Relaxed structures from a DFT study of In on Mo's site in free-standing monolayer 2H-MoTe2

They can include metastable forms and reference structures, such as a clean host or a free molecule. Learned potentials proposed many of the starting structures, and made any amorphous part.

A slab (InMo35Te72, charge -1, net moment 2 μB), relaxed in r2SCAN+rVV10:
108
Lattice="21.2375 0 0 -10.6187 18.3922 0 0 0 20" pbc="T T F"
Te -1.783 5.211 8.148
Te 5.198 17.329 8.148
Te 3.549 2.05 8.224
Te 7.095 2.038 8.217
Te 10.625 2.044 8.208
Te 14.161 2.035 8.211
Te 0.013 2.264 8.176
Te 5.315 5.122 8.216
Te 8.855 5.111 8.211
Te 12.396 5.108 8.216
Te 15.936 5.11 8.212
Te 1.796 5.202 8.172
Te -3.543 8.198 8.208
Te 0.005 8.204 8.219
Te 3.549 8.204 8.197
Te 7.085 8.178 8.209
Te 10.623 8.177 8.214
Te 14.159 8.174 8.205
Te -5.292 11.228 8.204
Te -1.762 11.245 8.199
Te 1.763 11.245 8.202
Te 5.294 11.225 8.202
Te 8.846 11.243 8.21
Te 12.394 11.243 8.214
Te -7.008 14.249 8.161
Te 7.002 14.24 8.161
Te -3.514 14.294 8.22
Te 0 14.294 8.201
Te 3.511 14.287 8.216
Te 10.622 14.337 8.237
Te -8.654 17.277 8.179
Te -5.212 17.346 8.169
Te 8.639 17.26 8.185
Te -1.739 17.36 8.195
Te 1.743 17.36 8.202
Te 17.738 2.025 8.256
In 0.008 0.008 9.991
Mo 5.329 3.075 10.001
Mo 8.865 3.067 10.004
Mo 12.394 3.057 10.004
Mo 15.922 3.068 10.001
Mo 1.847 3.24 9.997
Mo -1.786 3.281 9.997
Mo 7.09 6.142 10.004
Mo 10.623 6.132 10.005
Mo 14.168 6.14 10.004
Mo -3.529 6.163 10.002
Mo -0.007 6.155 10.001
Mo 3.543 6.192 10.002
Mo -1.773 9.222 10.004
Mo 1.786 9.22 10.004
Mo 5.312 9.199 10.004
Mo 8.848 9.202 10.004
Mo 12.399 9.196 10.004
Mo 15.923 9.198 10.004
Mo -3.522 12.245 10.004
Mo 3.526 12.244 10.004
Mo 7.046 12.243 10.002
Mo -7.046 12.252 10.002
Mo -0.002 12.26 10.005
Mo 10.617 12.259 10.001
Mo -8.707 15.21 9.997
Mo 8.703 15.188 9.998
Mo -5.293 15.313 10.001
Mo -1.742 15.327 10.004
Mo 1.747 15.32 10.004
Mo 5.282 15.315 10.001
Mo 6.858 18.305 9.997
Mo -6.883 18.37 9.998
Mo -3.482 18.36 10.002
Mo 0 18.389 10.004
Mo 3.502 18.364 10.002
Te 17.74 2.023 11.74
Te 3.546 2.049 11.772
Te 7.093 2.038 11.788
Te 10.625 2.045 11.799
Te 14.163 2.035 11.793
Te 0.012 2.259 11.814
Te 5.313 5.12 11.788
Te 8.854 5.11 11.797
Te 12.396 5.107 11.793
Te 15.938 5.108 11.792
Te 1.795 5.198 11.828
Te -3.543 8.195 11.8
Te 0.005 8.201 11.787
Te 3.549 8.202 11.81
Te 7.085 8.178 11.8
Te 10.623 8.178 11.794
Te 14.159 8.174 11.804
Te -5.294 11.229 11.803
Te -1.763 11.244 11.81
Te 1.763 11.244 11.807
Te 5.295 11.226 11.805
Te 8.847 11.245 11.795
Te 12.393 11.245 11.791
Te 7.005 14.243 11.84
Te -7.011 14.252 11.839
Te -3.516 14.296 11.787
Te 0 14.295 11.808
Te 3.514 14.288 11.79
Te 10.622 14.34 11.759
Te -8.659 17.28 11.811
Te -5.216 17.348 11.832
Te 8.643 17.263 11.806
Te -1.741 17.361 11.812
Te 1.745 17.361 11.805
Te -1.782 5.207 11.852
Te 5.202 17.33 11.852

A slab (InMo35Te72, charge -1, net moment 4 μB), relaxed in r2SCAN+rVV10:
108
Lattice="21.2375 0 0 -10.6187 18.3922 0 0 0 20" pbc="T T F"
Te -1.782 5.227 8.145
Te 1.789 5.228 8.146
Te -6.983 14.235 8.144
Te 6.99 14.235 8.146
Te -5.198 17.328 8.145
Te 5.205 17.328 8.146
Te 7.08 2.039 8.208
Te 10.622 2.048 8.2
Te 14.163 2.038 8.208
Te 0.004 2.278 8.184
Te 5.306 5.113 8.209
Te 8.849 5.109 8.21
Te 12.395 5.109 8.21
Te 15.938 5.112 8.208
Te -3.543 8.2 8.2
Te 0.003 8.215 8.212
Te 3.55 8.201 8.201
Te 7.085 8.175 8.201
Te 10.622 8.18 8.21
Te 14.159 8.175 8.2
Te -5.289 11.224 8.2
Te -1.758 11.246 8.194
Te 1.765 11.246 8.195
Te 5.295 11.224 8.201
Te 8.847 11.246 8.209
Te 12.396 11.246 8.208
Te -3.503 14.287 8.211
Te 0.004 14.297 8.194
Te 3.51 14.287 8.213
Te -8.644 17.257 8.183
Te 8.652 17.256 8.184
Te -1.742 17.366 8.2
Te 1.749 17.366 8.2
Te 3.502 2.022 8.266
Te 17.742 2.023 8.267
Te 10.622 14.354 8.267
In 0.004 0.002 10.001
Mo 10.622 0.007 9.999
Mo 5.326 3.075 10
Mo 8.855 3.059 9.999
Mo 12.389 3.059 9.999
Mo 15.918 3.075 10
Mo -1.787 3.308 10.001
Mo 1.795 3.309 10.001
Mo 7.077 6.139 9.999
Mo 10.622 6.132 9.999
Mo 14.167 6.139 9.999
Mo -3.531 6.173 9.999
Mo 0.003 6.174 10
Mo 3.538 6.174 10
Mo -5.311 9.195 9.999
Mo -1.775 9.224 9.999
Mo 1.781 9.224 10
Mo 5.317 9.196 10
Mo 8.843 9.199 9.999
Mo 12.401 9.199 9.999
Mo -7.038 12.248 9.999
Mo -3.518 12.243 9.999
Mo 3.524 12.243 10
Mo 7.045 12.248 10
Mo 10.622 12.248 10
Mo 0.003 12.263 9.999
Mo -8.646 15.19 10
Mo 8.654 15.19 10.001
Mo -5.271 15.308 9.999
Mo -1.74 15.323 9.999
Mo 1.746 15.323 10
Mo 5.278 15.308 10.001
Mo -6.857 18.293 10
Mo 6.865 18.293 10.001
Mo -3.503 18.369 9.999
Mo 3.51 18.369 10
Te 3.503 2.022 11.735
Te 17.741 2.023 11.735
Te 10.623 14.353 11.734
Te 7.081 2.039 11.79
Te 10.622 2.048 11.797
Te 14.162 2.039 11.79
Te 0.004 2.278 11.818
Te 5.307 5.113 11.791
Te 8.849 5.109 11.788
Te 12.395 5.109 11.787
Te 15.937 5.113 11.79
Te -3.544 8.201 11.798
Te 0.003 8.216 11.788
Te 3.55 8.201 11.799
Te 7.085 8.174 11.798
Te 10.622 8.179 11.788
Te 14.159 8.174 11.797
Te -5.289 11.223 11.798
Te -1.759 11.246 11.804
Te 1.764 11.246 11.804
Te 5.295 11.223 11.8
Te 8.848 11.246 11.791
Te 12.397 11.245 11.79
Te -3.502 14.287 11.786
Te 0.003 14.297 11.804
Te 3.509 14.287 11.787
Te -8.645 17.257 11.817
Te 8.652 17.256 11.818
Te -1.742 17.366 11.798
Te 1.748 17.366 11.799
Te -1.783 5.229 11.855
Te 1.789 5.229 11.855
Te -6.982 14.234 11.855
Te 6.989 14.234 11.856
Te -5.197 17.327 11.854
Te 5.204 17.328 11.855

A slab (InMo35Te72, charge -1, net moment 6 μB), relaxed in r2SCAN+rVV10:
108
Lattice="21.2375 0 0 -10.6187 18.3922 0 0 0 20" pbc="T T F"
Te -1.763 5.26 8.097
Te 1.77 5.26 8.098
Te -6.978 14.229 8.144
Te 6.986 14.231 8.143
Te -5.186 17.318 8.133
Te 5.194 17.318 8.13
Te 7.078 2.038 8.21
Te 10.623 2.048 8.2
Te 14.167 2.038 8.21
Te 5.296 5.118 8.216
Te 8.847 5.107 8.214
Te 12.399 5.107 8.214
Te 15.949 5.118 8.216
Te -3.544 8.205 8.202
Te 0.004 8.231 8.22
Te 3.551 8.206 8.202
Te 7.086 8.174 8.198
Te 10.622 8.176 8.211
Te 14.159 8.174 8.199
Te -5.287 11.223 8.202
Te 5.294 11.224 8.201
Te 8.846 11.241 8.209
Te 12.398 11.241 8.209
Te -1.757 11.253 8.191
Te 1.764 11.253 8.19
Te -3.5 14.285 8.212
Te 0.004 14.3 8.195
Te 3.507 14.285 8.212
Te -8.632 17.25 8.184
Te 8.643 17.255 8.184
Te -1.741 17.367 8.202
Te 1.749 17.367 8.202
Te 3.499 2.019 8.277
Te 17.747 2.019 8.278
Te 0.003 2.258 8.308
Te 10.622 14.34 8.264
Mo 10.623 0.009 10
Mo 5.327 3.078 10
Mo 8.855 3.054 10
Mo 12.389 3.054 10
Mo 15.918 3.078 10
Mo -1.828 3.413 10
Mo 1.837 3.412 10
Mo 7.073 6.145 10
Mo 10.623 6.131 10
Mo 14.172 6.145 10
Mo -3.499 6.173 10
Mo 0.003 6.172 10
Mo 3.507 6.174 10
Mo -1.782 9.237 10
Mo 1.789 9.238 10
Mo 5.323 9.195 10
Mo 8.844 9.195 10
Mo 12.401 9.195 10
Mo 15.923 9.195 10
Mo -7.038 12.246 10.001
Mo -3.513 12.243 10
Mo 3.521 12.243 10
Mo 7.045 12.247 10
Mo 10.622 12.24 10
Mo 0.004 12.265 10
Mo -8.648 15.176 10.001
Mo 8.655 15.176 10
Mo -5.268 15.302 10.001
Mo -1.739 15.323 10
Mo 1.747 15.324 10
Mo 5.276 15.304 10
Mo -6.825 18.273 10.001
Mo 6.831 18.273 10
In 10.625 18.257 10.002
Mo -3.507 18.365 10.001
Mo 3.516 18.364 10
Te 3.499 2.02 11.724
Te 17.747 2.02 11.723
Te 0.003 2.258 11.692
Te 10.622 14.34 11.737
Te 7.078 2.039 11.791
Te 10.623 2.048 11.801
Te 14.168 2.038 11.791
Te 5.296 5.118 11.785
Te 8.846 5.107 11.787
Te 12.399 5.107 11.787
Te 15.949 5.118 11.785
Te -3.544 8.205 11.798
Te 0.004 8.231 11.78
Te 3.551 8.206 11.798
Te 7.086 8.174 11.802
Te 10.622 8.176 11.79
Te 14.159 8.174 11.802
Te -5.286 11.223 11.799
Te 5.294 11.223 11.798
Te 8.846 11.241 11.791
Te 12.398 11.24 11.792
Te -1.756 11.253 11.809
Te 1.764 11.253 11.809
Te -3.499 14.285 11.789
Te 0.004 14.299 11.805
Te 3.507 14.285 11.788
Te -8.63 17.25 11.819
Te 8.642 17.254 11.817
Te -1.74 17.367 11.799
Te 1.749 17.367 11.799
Te -1.762 5.26 11.903
Te 1.77 5.261 11.902
Te -6.978 14.229 11.857
Te 6.985 14.231 11.857
Te -5.185 17.318 11.869
Te 5.194 17.317 11.87

A slab (InMo35Te72, charge -1, net moment 2 μB), relaxed in HSE06:
108
Lattice="21.0747 0 0 -10.5374 18.2512 0 0 0 20" pbc="T T F"
Te 5.151 17.194 8.149
Te 3.509 2.027 8.248
Te 7.035 2.019 8.221
Te 10.539 2.028 8.212
Te 14.046 2.018 8.216
Te 0 2.26 8.189
Te 5.267 5.08 8.221
Te 8.78 5.068 8.217
Te 12.296 5.067 8.221
Te 15.81 5.074 8.218
Te -1.775 5.182 8.151
Te 1.776 5.175 8.169
Te -3.52 8.138 8.212
Te 0.001 8.147 8.223
Te 3.52 8.142 8.204
Te 7.027 8.113 8.213
Te 10.537 8.112 8.218
Te 14.047 8.11 8.209
Te -5.251 11.138 8.207
Te 5.25 11.138 8.206
Te -1.749 11.159 8.203
Te 1.748 11.159 8.206
Te 8.773 11.153 8.215
Te 12.298 11.153 8.221
Te -6.948 14.132 8.169
Te 6.946 14.131 8.166
Te -3.485 14.179 8.225
Te 0 14.184 8.205
Te 3.484 14.177 8.222
Te 10.542 14.22 8.247
Te -8.576 17.128 8.186
Te 8.563 17.128 8.196
Te -5.161 17.201 8.162
Te -1.726 17.225 8.202
Te 1.727 17.226 8.206
Te 17.595 2.013 8.27
In 0.013 0 9.995
Mo 8.792 3.038 10.001
Mo 12.292 3.032 10.001
Mo 15.787 3.049 10
Mo 5.29 3.051 10.001
Mo 1.811 3.246 9.999
Mo -1.779 3.275 9.999
Mo -3.506 6.124 10.001
Mo -0.012 6.118 10.001
Mo 3.511 6.143 10.001
Mo 7.028 6.094 10.001
Mo 10.536 6.084 10.001
Mo 14.054 6.094 10.001
Mo 5.27 9.13 10.002
Mo 8.776 9.128 10.001
Mo 12.301 9.121 10.001
Mo 15.796 9.127 10.002
Mo -1.763 9.154 10.002
Mo 1.768 9.151 10.002
Mo -3.495 12.146 10.002
Mo 3.498 12.149 10.002
Mo 6.987 12.146 10.001
Mo -6.986 12.152 10.001
Mo -0.002 12.167 10.002
Mo 10.531 12.157 10
Mo -8.635 15.081 9.999
Mo 8.631 15.065 9.999
Mo -5.246 15.19 10.001
Mo -1.729 15.206 10.002
Mo 1.732 15.202 10.002
Mo 5.238 15.198 10
Mo -6.806 18.193 9.999
Mo -3.459 18.217 10.001
Mo -0.001 18.249 10.002
Mo 3.47 18.221 10.001
Mo 6.786 18.16 9.999
Te 17.596 2.013 11.728
Te 3.507 2.026 11.751
Te 7.034 2.019 11.781
Te 10.539 2.028 11.791
Te 14.047 2.018 11.785
Te 0 2.258 11.807
Te 5.266 5.079 11.781
Te 8.78 5.068 11.786
Te 12.296 5.067 11.782
Te 15.81 5.073 11.783
Te -1.774 5.18 11.849
Te 1.776 5.174 11.831
Te -3.52 8.137 11.791
Te 0.001 8.145 11.779
Te 3.52 8.142 11.799
Te 7.027 8.113 11.79
Te 10.537 8.112 11.785
Te 14.046 8.11 11.794
Te -5.252 11.139 11.796
Te 5.251 11.139 11.797
Te -1.749 11.159 11.801
Te 1.749 11.159 11.798
Te 8.773 11.154 11.786
Te 12.297 11.154 11.78
Te -6.95 14.134 11.831
Te 6.948 14.132 11.833
Te -3.486 14.179 11.778
Te 0 14.184 11.799
Te 3.485 14.178 11.781
Te 10.542 14.222 11.751
Te -8.579 17.13 11.809
Te 8.566 17.129 11.8
Te -5.163 17.202 11.838
Te -1.726 17.226 11.801
Te 1.728 17.226 11.797
Te 5.153 17.195 11.851

A slab (InMo35Te72, charge -1, net moment 4 μB), relaxed in HSE06:
108
Lattice="21.0747 0 0 -10.5374 18.2512 0 0 0 20" pbc="T T F"
Te -1.774 5.197 8.148
Te 1.774 5.197 8.149
Te -6.925 14.117 8.15
Te 6.925 14.117 8.148
Te 5.152 17.189 8.148
Te 7.027 2.02 8.219
Te 10.537 2.03 8.21
Te 14.048 2.02 8.218
Te 0 2.279 8.188
Te 5.263 5.075 8.218
Te 8.779 5.068 8.221
Te 12.297 5.068 8.221
Te 15.812 5.076 8.218
Te -3.519 8.141 8.209
Te 3.519 8.14 8.209
Te 7.027 8.11 8.21
Te 10.538 8.114 8.221
Te 14.048 8.11 8.21
Te 0 8.156 8.221
Te -5.248 11.134 8.21
Te 5.247 11.133 8.208
Te -1.747 11.16 8.203
Te 1.746 11.16 8.203
Te 8.773 11.154 8.217
Te 12.302 11.155 8.218
Te -3.475 14.174 8.222
Te 0 14.185 8.204
Te 3.475 14.174 8.22
Te -8.567 17.112 8.188
Te 8.568 17.113 8.187
Te -5.152 17.19 8.15
Te -1.729 17.229 8.21
Te 1.728 17.229 8.209
Te 3.476 2.006 8.278
Te 17.599 2.007 8.277
Te 10.538 14.234 8.277
In 0 0.004 9.989
Mo 10.537 0.006 10.003
Mo 8.786 3.033 10.002
Mo 12.289 3.032 10.002
Mo 5.288 3.054 10.001
Mo 15.787 3.053 10
Mo -1.779 3.297 9.998
Mo 1.779 3.297 9.999
Mo -3.507 6.131 10.001
Mo 0 6.132 10
Mo 3.507 6.131 10.001
Mo 7.02 6.092 10.002
Mo 10.537 6.083 10.003
Mo 14.056 6.092 10.002
Mo 5.274 9.123 10.002
Mo 8.771 9.125 10.002
Mo 12.304 9.125 10.002
Mo 15.801 9.123 10.002
Mo -1.764 9.155 10.002
Mo 1.764 9.155 10.002
Mo -6.982 12.149 10.002
Mo -3.491 12.147 10.003
Mo 3.492 12.147 10.002
Mo 6.982 12.149 10
Mo 10.537 12.143 10
Mo 0 12.168 10.003
Mo -8.574 15.063 9.999
Mo 8.574 15.062 9.998
Mo -5.228 15.186 10.001
Mo -1.727 15.202 10.003
Mo 1.728 15.202 10.002
Mo 5.228 15.186 10
Mo -6.796 18.143 9.999
Mo 6.796 18.143 9.998
Mo -3.476 18.223 10.002
Mo 3.476 18.223 10.001
Te 3.474 2.006 11.721
Te 17.601 2.006 11.72
Te 10.537 14.236 11.721
Te 7.025 2.02 11.785
Te 10.538 2.031 11.794
Te 14.05 2.02 11.785
Te 0 2.274 11.804
Te 5.262 5.075 11.785
Te 8.778 5.068 11.784
Te 12.297 5.068 11.783
Te 15.813 5.074 11.784
Te -3.519 8.14 11.795
Te 3.519 8.14 11.794
Te 7.027 8.11 11.794
Te 10.537 8.114 11.783
Te 14.048 8.11 11.795
Te 0 8.154 11.782
Te -5.248 11.134 11.795
Te 5.248 11.134 11.794
Te -1.747 11.16 11.802
Te 1.747 11.159 11.801
Te 8.773 11.156 11.785
Te 12.301 11.156 11.785
Te -3.476 14.175 11.783
Te 0 14.185 11.801
Te 3.477 14.175 11.782
Te -8.573 17.115 11.805
Te 8.572 17.115 11.803
Te -1.729 17.23 11.795
Te 1.73 17.23 11.794
Te -1.773 5.194 11.851
Te 1.773 5.194 11.851
Te -6.928 14.119 11.852
Te 6.927 14.119 11.85
Te -5.155 17.19 11.852
Te 5.155 17.19 11.85

A slab (InMo35Te72, charge -1), relaxed in HSE06:
108
Lattice="21.0747 0 0 -10.5374 18.2512 0 0 0 20" pbc="T T F"
Te 7.033 2.02 8.217
Te 10.54 2.029 8.21
Te 14.047 2.018 8.22
Te 0.004 2.263 8.188
Te 5.269 5.076 8.218
Te 8.784 5.069 8.217
Te 12.3 5.067 8.218
Te 15.815 5.079 8.22
Te -1.773 5.181 8.164
Te 1.776 5.176 8.162
Te -3.517 8.145 8.203
Te 0.001 8.148 8.221
Te 3.519 8.138 8.207
Te 7.03 8.11 8.208
Te 10.541 8.112 8.217
Te 14.052 8.111 8.211
Te -5.248 11.138 8.202
Te 5.25 11.136 8.207
Te -1.749 11.161 8.203
Te 1.747 11.16 8.202
Te 8.777 11.151 8.218
Te 12.306 11.153 8.217
Te -6.943 14.128 8.154
Te 6.943 14.127 8.161
Te -3.489 14.183 8.227
Te -0.002 14.187 8.203
Te 3.483 14.179 8.221
Te -8.581 17.122 8.203
Te 8.58 17.117 8.189
Te -5.168 17.202 8.155
Te -1.731 17.229 8.203
Te 1.727 17.227 8.203
Te 5.165 17.199 8.165
Te 3.49 2.021 8.255
Te 17.576 2.021 8.255
Te 10.533 14.221 8.256
Mo 10.533 0 10
In 21.041 0.02 9.998
Mo 5.286 3.047 10
Mo 8.788 3.036 10
Mo 12.288 3.035 10
Mo 15.79 3.052 10.001
Mo -1.802 3.26 10.001
Mo 1.799 3.256 10
Mo -3.507 6.147 10.001
Mo 0.011 6.121 10
Mo 3.511 6.128 10
Mo 7.027 6.092 10
Mo 10.541 6.083 10
Mo 14.054 6.093 10.001
Mo -5.268 9.132 10.001
Mo 5.275 9.123 10
Mo 8.776 9.121 10
Mo 12.303 9.125 10
Mo -1.765 9.153 10
Mo 1.765 9.154 10
Mo -3.5 12.149 10
Mo 3.494 12.148 10
Mo 6.987 12.149 10
Mo -6.979 12.151 10
Mo -0.001 12.169 10
Mo 10.543 12.151 10
Mo -8.612 15.05 10
Mo 8.617 15.066 10
Mo -5.255 15.203 10
Mo -1.732 15.209 10
Mo 1.728 15.205 10
Mo 5.243 15.183 10
Mo -6.802 18.186 10
Mo -3.474 18.223 10
Mo 3.461 18.218 10
Mo 6.814 18.183 10
Te 3.49 2.021 11.744
Te 17.576 2.021 11.746
Te 10.533 14.22 11.744
Te 7.032 2.02 11.782
Te 10.539 2.029 11.79
Te 14.047 2.018 11.781
Te 0.004 2.262 11.811
Te 5.269 5.076 11.781
Te 8.784 5.069 11.783
Te 12.3 5.068 11.783
Te 15.815 5.079 11.781
Te -1.772 5.181 11.837
Te 1.776 5.176 11.839
Te -3.517 8.145 11.798
Te 0.001 8.148 11.779
Te 3.519 8.138 11.793
Te 7.03 8.11 11.791
Te 10.541 8.112 11.783
Te 14.052 8.111 11.79
Te -5.248 11.139 11.798
Te 5.25 11.136 11.793
Te -1.749 11.161 11.797
Te 1.747 11.16 11.798
Te 8.777 11.152 11.782
Te 12.306 11.153 11.783
Te -6.943 14.129 11.846
Te 6.943 14.127 11.839
Te -3.489 14.184 11.774
Te -0.002 14.187 11.797
Te 3.483 14.178 11.779
Te -8.582 17.123 11.795
Te 8.581 17.117 11.812
Te -5.169 17.202 11.845
Te -1.731 17.229 11.797
Te 1.726 17.227 11.797
Te 5.165 17.198 11.836

A slab (InMo35Te72, charge -2, net moment 1 μB), relaxed in r2SCAN+rVV10:
108
Lattice="21.2375 0 0 -10.6187 18.3922 0 0 0 20" pbc="T T F"
Te -6.981 14.236 8.139
Te 6.985 14.236 8.141
Te 3.528 2.036 8.239
Te 7.083 2.035 8.215
Te 10.621 2.045 8.206
Te 14.159 2.035 8.215
Te 17.714 2.035 8.242
Te 0.002 2.248 8.189
Te 5.304 5.119 8.215
Te 8.849 5.111 8.209
Te 12.393 5.11 8.21
Te 15.938 5.119 8.216
Te -1.784 5.204 8.161
Te 1.788 5.204 8.162
Te -3.539 8.203 8.195
Te 0.002 8.204 8.217
Te 3.543 8.203 8.194
Te 7.082 8.179 8.204
Te 10.621 8.185 8.213
Te 14.16 8.179 8.203
Te -5.285 11.225 8.201
Te -1.758 11.245 8.193
Te 1.762 11.245 8.194
Te 5.289 11.225 8.202
Te 8.845 11.255 8.211
Te 12.397 11.255 8.211
Te -3.504 14.29 8.213
Te 0.002 14.294 8.195
Te 3.508 14.29 8.213
Te -8.651 17.261 8.193
Te -5.211 17.336 8.166
Te 5.215 17.335 8.168
Te 8.655 17.261 8.195
Te -1.741 17.36 8.192
Te 1.744 17.36 8.194
Te 10.62 14.37 8.275
In 0.004 0.014 10.002
Mo 5.32 3.073 9.999
Mo 8.856 3.064 9.998
Mo 12.386 3.063 9.999
Mo 15.921 3.073 10
Mo -1.821 3.264 10.001
Mo 1.825 3.262 10
Mo 7.083 6.143 9.999
Mo 10.62 6.134 9.999
Mo 14.159 6.144 9.999
Mo -3.528 6.19 10
Mo 0.002 6.159 10
Mo 3.532 6.191 9.999
Mo -5.304 9.196 9.999
Mo -1.778 9.225 9.999
Mo 1.782 9.224 9.999
Mo 5.307 9.196 9.999
Mo 8.842 9.207 9.999
Mo 12.4 9.206 9.999
Mo -3.514 12.244 9.999
Mo 3.518 12.245 9.999
Mo -7.032 12.252 9.999
Mo 0.001 12.26 9.999
Mo 7.036 12.251 10
Mo 10.621 12.258 10
Mo -8.635 15.19 10.001
Mo 8.638 15.191 10.002
Mo -5.278 15.3 9.999
Mo -1.738 15.324 9.998
Mo 1.742 15.323 9.999
Mo 5.28 15.299 10.001
Mo -6.877 18.345 10
Mo 6.881 18.343 10.002
Mo -3.486 18.356 9.999
Mo 0.001 18.386 9.999
Mo 3.49 18.357 10
Te 10.621 14.368 11.727
Te 3.529 2.036 11.76
Te 7.084 2.035 11.783
Te 10.621 2.044 11.792
Te 14.158 2.035 11.785
Te 17.713 2.036 11.76
Te 0.002 2.247 11.812
Te 5.305 5.119 11.782
Te 8.849 5.111 11.788
Te 12.393 5.111 11.788
Te 15.937 5.12 11.783
Te -1.784 5.205 11.839
Te 1.788 5.204 11.838
Te -3.539 8.204 11.804
Te 0.002 8.205 11.782
Te 3.543 8.203 11.804
Te 7.082 8.179 11.794
Te 10.621 8.184 11.784
Te 14.16 8.179 11.794
Te -5.284 11.225 11.796
Te -1.758 11.245 11.804
Te 1.761 11.245 11.804
Te 5.288 11.224 11.797
Te 8.845 11.254 11.788
Te 12.397 11.254 11.787
Te -3.503 14.29 11.784
Te 0.001 14.294 11.802
Te 3.506 14.29 11.786
Te -8.651 17.26 11.807
Te -5.21 17.335 11.833
Te 5.213 17.335 11.834
Te 8.655 17.26 11.809
Te -1.741 17.359 11.805
Te 1.743 17.359 11.805
Te -6.98 14.235 11.86
Te 6.983 14.235 11.861

A slab (InMo35Te72, charge -2, net moment 3 μB), relaxed in r2SCAN+rVV10:
108
Lattice="21.2375 0 0 -10.6187 18.3922 0 0 0 20" pbc="T T F"
Te -1.779 5.227 8.127
Te -6.977 14.234 8.127
Te 6.968 14.226 8.141
Te 5.187 17.311 8.141
Te 3.54 2.041 8.228
Te 7.091 2.035 8.22
Te 10.626 2.043 8.207
Te 14.17 2.03 8.212
Te 0.008 2.259 8.19
Te 5.31 5.12 8.22
Te 8.856 5.111 8.209
Te 12.401 5.106 8.216
Te 15.945 5.107 8.212
Te 1.792 5.196 8.178
Te -3.54 8.197 8.203
Te 0.007 8.205 8.217
Te 3.544 8.201 8.19
Te 7.085 8.178 8.207
Te 10.624 8.184 8.216
Te 14.162 8.174 8.203
Te -5.288 11.224 8.203
Te -1.762 11.241 8.193
Te 1.756 11.24 8.195
Te 5.285 11.217 8.203
Te 8.845 11.255 8.212
Te 12.397 11.253 8.212
Te -3.506 14.292 8.216
Te -0.004 14.289 8.195
Te 3.494 14.276 8.209
Te 8.641 17.249 8.196
Te -8.653 17.266 8.189
Te -5.219 17.342 8.178
Te -1.742 17.357 8.189
Te 1.74 17.357 8.203
Te 17.757 2.004 8.281
Te 10.616 14.374 8.281
In 0.022 0.008 9.999
Mo 5.32 3.068 10
Mo 8.866 3.068 10.001
Mo 12.397 3.052 10.001
Mo 15.924 3.069 10.001
Mo 1.846 3.232 10
Mo -1.784 3.338 10
Mo 7.092 6.141 10.001
Mo 10.625 6.133 10.001
Mo 14.174 6.139 10.001
Mo -3.521 6.168 10
Mo -0.009 6.161 10
Mo 3.536 6.198 10
Mo -5.308 9.194 10.001
Mo -1.772 9.222 10
Mo 1.787 9.221 10
Mo 5.303 9.189 10.001
Mo 8.843 9.208 10.001
Mo 12.406 9.203 10.001
Mo -3.515 12.242 10
Mo 3.512 12.238 10
Mo 7.032 12.243 10.001
Mo -7.035 12.255 10
Mo -0.005 12.255 10
Mo 10.622 12.253 10.001
Mo -8.615 15.175 10
Mo 8.618 15.18 10.002
Mo -5.283 15.299 10
Mo -1.736 15.326 10
Mo 1.738 15.311 10
Mo 5.254 15.293 10.001
Mo 6.838 18.263 10.002
Mo -6.893 18.371 9.999
Mo -3.48 18.352 10
Mo -0.007 18.387 10
Mo 3.501 18.357 10.001
Te 17.757 2.004 11.721
Te 10.617 14.375 11.72
Te 3.54 2.041 11.772
Te 7.09 2.034 11.781
Te 10.626 2.043 11.795
Te 14.171 2.03 11.79
Te 0.008 2.258 11.809
Te 5.309 5.119 11.781
Te 8.855 5.111 11.794
Te 12.401 5.106 11.786
Te 15.946 5.107 11.79
Te 1.791 5.195 11.822
Te -3.54 8.197 11.797
Te 0.007 8.205 11.783
Te 3.543 8.201 11.811
Te 7.084 8.178 11.795
Te 10.624 8.184 11.786
Te 14.162 8.175 11.799
Te -5.287 11.224 11.797
Te -1.762 11.241 11.807
Te 1.756 11.24 11.805
Te 5.284 11.217 11.798
Te 8.845 11.255 11.79
Te 12.398 11.254 11.79
Te -3.506 14.292 11.783
Te -0.004 14.289 11.805
Te 3.494 14.276 11.792
Te 8.641 17.249 11.807
Te -8.655 17.267 11.808
Te -5.22 17.341 11.822
Te -1.742 17.357 11.811
Te 1.74 17.356 11.798
Te -1.779 5.227 11.873
Te -6.977 14.234 11.873
Te 6.968 14.225 11.862
Te 5.186 17.311 11.861
